Relaxed surfaces of IrRh7Al8 (P4/mmm)

Miller indices refer to the conventional cell with roughly a = 4.2 Å, c = 11.9 Å. A slab's termination, or an adsorbate's site, needn't be the most stable one. Unless it was free, the lattice is the bulk crystal's, which may come from another functional.

A (100) slab (24 Al, 3 Ir and 21 Rh atoms), relaxed in r2SCAN with the first 16 atoms held:
48
Lattice="4.2134 0 0 0 11.9216 0 0 0 24.8735" pbc="T T F"
Ir 0 0 11.383
Al 2.107 1.5 11.383
Rh 0 2.983 11.383
Al 2.107 4.474 11.383
Rh 0 5.961 11.383
Al 2.107 7.448 11.383
Rh 0 8.939 11.383
Al 2.107 10.422 11.383
Rh 2.107 0 13.49
Al 0 1.5 13.49
Rh 2.107 2.988 13.49
Al 0 4.474 13.49
Rh 2.107 5.961 13.49
Al 0 7.448 13.49
Rh 2.107 8.934 13.49
Al 0 10.422 13.49
Al 2.107 1.441 7.049
Al 2.107 10.481 7.049
Al 2.107 4.444 7.114
Al 2.107 7.478 7.114
Ir 0 0 7.267
Rh 0 2.958 7.259
Rh 0 5.961 7.256
Rh 0 8.964 7.259
Al 0 4.464 9.238
Al 0 7.458 9.238
Rh 2.107 0 9.344
Al 0 1.487 9.251
Rh 2.107 2.981 9.316
Rh 2.107 5.961 9.313
Rh 2.107 8.94 9.316
Al 0 10.435 9.251
Ir 0 0 15.552
Al 2.107 1.497 15.629
Rh 0 2.986 15.554
Al 2.107 4.472 15.63
Rh 0 5.961 15.551
Al 2.107 7.45 15.63
Rh 0 8.935 15.554
Al 2.107 10.425 15.629
Rh 2.107 0 17.614
Rh 2.107 2.984 17.615
Rh 2.107 5.961 17.612
Rh 2.107 8.937 17.615
Al 0 1.486 17.773
Al 0 4.472 17.771
Al 0 7.449 17.771
Al 0 10.436 17.773

A (114) slab (40 Al, 5 Ir and 35 Rh atoms), relaxed in r2SCAN:
80
Lattice="5.9586 0 0 0 16.8567 0 0 0 22.7823" pbc="T T F"
Al 1.492 2.113 7.111
Al 4.467 2.113 7.111
Al 1.48 6.333 7.1
Al 4.479 6.333 7.1
Al 1.477 10.533 7.096
Al 4.482 10.533 7.096
Al 1.491 14.751 7.118
Al 4.468 14.751 7.118
Rh 0 0.007 7.275
Rh 2.979 0 7.27
Rh 0 4.209 7.263
Rh 2.979 4.224 7.265
Ir 0 8.433 7.278
Rh 2.979 8.436 7.269
Rh 2.979 12.641 7.273
Rh 0 12.653 7.274
Al 1.49 0.002 9.264
Al 4.469 0.002 9.264
Rh 0 2.107 9.318
Rh 2.979 2.107 9.314
Al 1.488 4.215 9.256
Al 4.471 4.215 9.256
Rh 0 6.318 9.329
Ir 2.979 6.324 9.317
Al 1.49 8.437 9.27
Al 4.469 8.437 9.27
Rh 2.979 10.545 9.32
Rh 0 10.553 9.33
Al 1.49 12.647 9.264
Al 4.469 12.647 9.264
Rh 0 14.754 9.323
Rh 2.979 14.754 9.324
Rh 0 0 11.387
Rh 2.979 0 11.387
Al 1.491 2.106 11.386
Al 4.467 2.106 11.386
Ir 0 4.219 11.391
Rh 2.979 4.219 11.391
Al 1.491 6.331 11.396
Al 4.467 6.331 11.396
Rh 0 8.438 11.395
Rh 2.979 8.437 11.395
Al 1.49 10.542 11.389
Al 4.468 10.542 11.389
Rh 0 12.647 11.391
Rh 2.979 12.647 11.391
Al 1.49 14.752 11.393
Al 4.468 14.752 11.393
Al 1.49 0 13.512
Al 4.469 0 13.512
Rh 0 2.12 13.454
Ir 2.979 2.113 13.465
Al 1.488 4.223 13.527
Al 4.471 4.223 13.527
Rh 0 6.331 13.464
Rh 2.979 6.331 13.468
Al 1.49 8.435 13.519
Al 4.469 8.435 13.519
Rh 0 10.54 13.459
Rh 2.979 10.54 13.458
Al 1.49 12.647 13.518
Al 4.469 12.647 13.518
Rh 0 14.742 13.453
Rh 2.979 14.75 13.463
Ir 0 0.005 15.504
Rh 2.979 0.002 15.513
Rh 0 4.229 15.519
Rh 2.979 4.214 15.517
Rh 0 8.43 15.508
Rh 2.979 8.438 15.512
Rh 0 12.642 15.509
Rh 2.979 12.653 15.509
Al 1.48 2.104 15.682
Al 4.479 2.104 15.682
Al 1.492 6.325 15.672
Al 4.467 6.325 15.672
Al 1.491 10.543 15.664
Al 4.468 10.543 15.664
Al 1.477 14.761 15.687
Al 4.482 14.761 15.687

A (113) slab (40 Al, 5 Ir and 35 Rh atoms), relaxed in r2SCAN with the first 32 atoms held:
80
Lattice="5.9586 0 0 2.9793 14.9001 0 0 0 25.9613" pbc="T T F"
Al 4.469 9.845 10.754
Al 7.448 9.845 10.754
Ir 2.979 7.751 11.046
Rh 5.959 7.751 11.046
Al 1.49 5.658 11.338
Al 4.469 5.658 11.338
Rh 2.979 3.573 11.637
Rh 5.959 3.578 11.64
Al 1.49 1.491 11.938
Al 4.469 1.491 11.938
Rh 2.979 14.308 12.237
Rh 5.959 14.308 12.237
Al 4.469 12.225 12.537
Al 7.448 12.225 12.537
Rh 2.979 10.138 12.835
Rh 5.959 10.142 12.838
Al 4.469 8.058 13.137
Al 7.448 8.058 13.137
Rh 2.979 5.964 13.429
Ir 5.959 5.964 13.429
Al 1.49 3.87 13.721
Al 4.469 3.87 13.721
Rh 2.979 1.79 14.024
Rh 5.959 1.786 14.021
Al 4.469 14.604 14.321
Al 7.448 14.604 14.321
Rh 2.979 12.521 14.621
Rh 5.959 12.521 14.621
Al 4.469 10.437 14.921
Al 7.448 10.437 14.921
Rh 2.979 8.355 15.222
Rh 5.959 8.351 15.219
Al 1.486 4.799 7.27
Al 4.473 4.799 7.27
Rh 2.979 2.894 7.593
Rh 5.959 2.886 7.59
Al 1.489 0.806 7.687
Al 4.469 0.806 7.687
Rh 2.979 13.7 8.171
Rh 5.959 13.711 8.171
Al 4.479 11.623 8.269
Al 7.438 11.623 8.269
Rh 2.979 9.608 8.76
Ir 5.959 9.609 8.762
Al 4.479 7.571 8.851
Al 7.438 7.571 8.851
Rh 2.979 5.465 9.202
Rh 5.959 5.45 9.212
Al 1.491 3.265 9.568
Al 4.468 3.265 9.568
Rh 2.979 1.193 9.903
Rh 5.959 1.194 9.904
Al 4.469 13.998 10.137
Al 7.449 13.998 10.137
Rh 2.979 11.939 10.504
Rh 5.959 11.949 10.512
Al 1.488 6.274 15.552
Al 4.47 6.274 15.552
Ir 2.979 4.176 15.768
Rh 5.959 4.181 15.755
Al 1.489 2.086 16.122
Al 4.47 2.086 16.122
Rh 2.979 14.879 16.338
Rh 5.959 14.893 16.347
Al 4.473 12.743 16.771
Al 7.445 12.743 16.771
Rh 2.979 10.665 16.949
Rh 5.959 10.657 16.945
Al 4.466 8.634 17.403
Al 7.451 8.634 17.403
Rh 2.979 6.534 17.525
Rh 5.959 6.548 17.526
Al 1.483 4.493 17.98
Al 4.476 4.493 17.98
Rh 2.979 2.4 18.092
Ir 5.959 2.407 18.084
Al 1.475 0.377 18.512
Al 4.484 0.377 18.512
Rh 2.979 13.273 18.645
Rh 5.959 13.301 18.648

A (201) slab (40 Al, 5 Ir and 35 Rh atoms), relaxed in r2SCAN with the first 30 atoms held:
80
Lattice="4.2134 0 0 0 24.2127 0 0 0 24.7128" pbc="T T F"
Rh 0 8.069 10.539
Rh 2.107 20.17 10.538
Al 2.107 9.529 10.797
Al 0 21.636 10.797
Ir 0 11.007 11.058
Rh 2.107 23.113 11.058
Al 0 0.377 11.319
Al 2.107 12.484 11.319
Rh 2.107 1.843 11.578
Rh 0 13.944 11.577
Al 0 3.306 11.837
Al 2.107 15.412 11.837
Rh 2.107 4.77 12.095
Rh 0 16.876 12.095
Al 0 6.234 12.354
Al 2.107 18.341 12.354
Rh 2.107 7.697 12.613
Rh 0 19.809 12.614
Al 0 9.163 12.872
Al 2.107 21.269 12.872
Rh 2.107 10.64 13.133
Ir 0 22.746 13.133
Al 2.107 0.011 13.394
Al 0 12.117 13.394
Rh 0 1.471 13.652
Rh 2.107 13.582 13.653
Al 2.107 2.939 13.911
Al 0 15.046 13.911
Rh 0 4.403 14.17
Rh 2.107 16.51 14.17
Al 0 1.113 7.327
Rh 2.107 2.599 7.553
Al 0 4.094 7.642
Rh 0 14.815 7.578
Al 2.107 16.129 7.725
Rh 2.107 5.535 8.04
Al 0 7.001 8.13
Rh 0 17.663 8.06
Al 2.107 19.141 8.17
Rh 2.107 8.441 8.549
Rh 0 20.587 8.545
Al 2.107 22.079 8.571
Al 0 9.919 8.654
Ir 0 23.474 9.013
Al 2.107 0.677 9.131
Rh 2.107 11.364 9.06
Al 0 12.848 9.133
Rh 2.107 14.294 9.547
Rh 0 2.212 9.569
Al 2.107 3.693 9.751
Al 0 15.778 9.767
Rh 0 5.136 10.061
Rh 2.107 17.264 10.059
Al 2.107 6.618 10.256
Al 0 18.743 10.269
Al 2.107 5.834 14.441
Al 0 17.969 14.453
Rh 0 7.308 14.648
Rh 2.107 19.445 14.651
Al 2.107 8.794 14.938
Al 0 20.884 14.939
Rh 2.107 22.378 15.123
Ir 0 10.293 15.167
Al 2.107 11.735 15.569
Rh 0 13.222 15.648
Al 0 23.894 15.577
Rh 2.107 1.088 15.698
Al 2.107 14.677 16.047
Al 0 2.517 16.119
Rh 2.107 3.994 16.165
Rh 0 16.148 16.157
Al 0 5.443 16.538
Al 2.107 17.601 16.591
Rh 2.107 6.915 16.65
Rh 0 19.056 16.67
Al 0 8.442 16.989
Rh 2.107 9.771 17.128
Al 2.107 20.487 17.129
Ir 0 21.954 17.137
Al 2.107 23.363 17.426
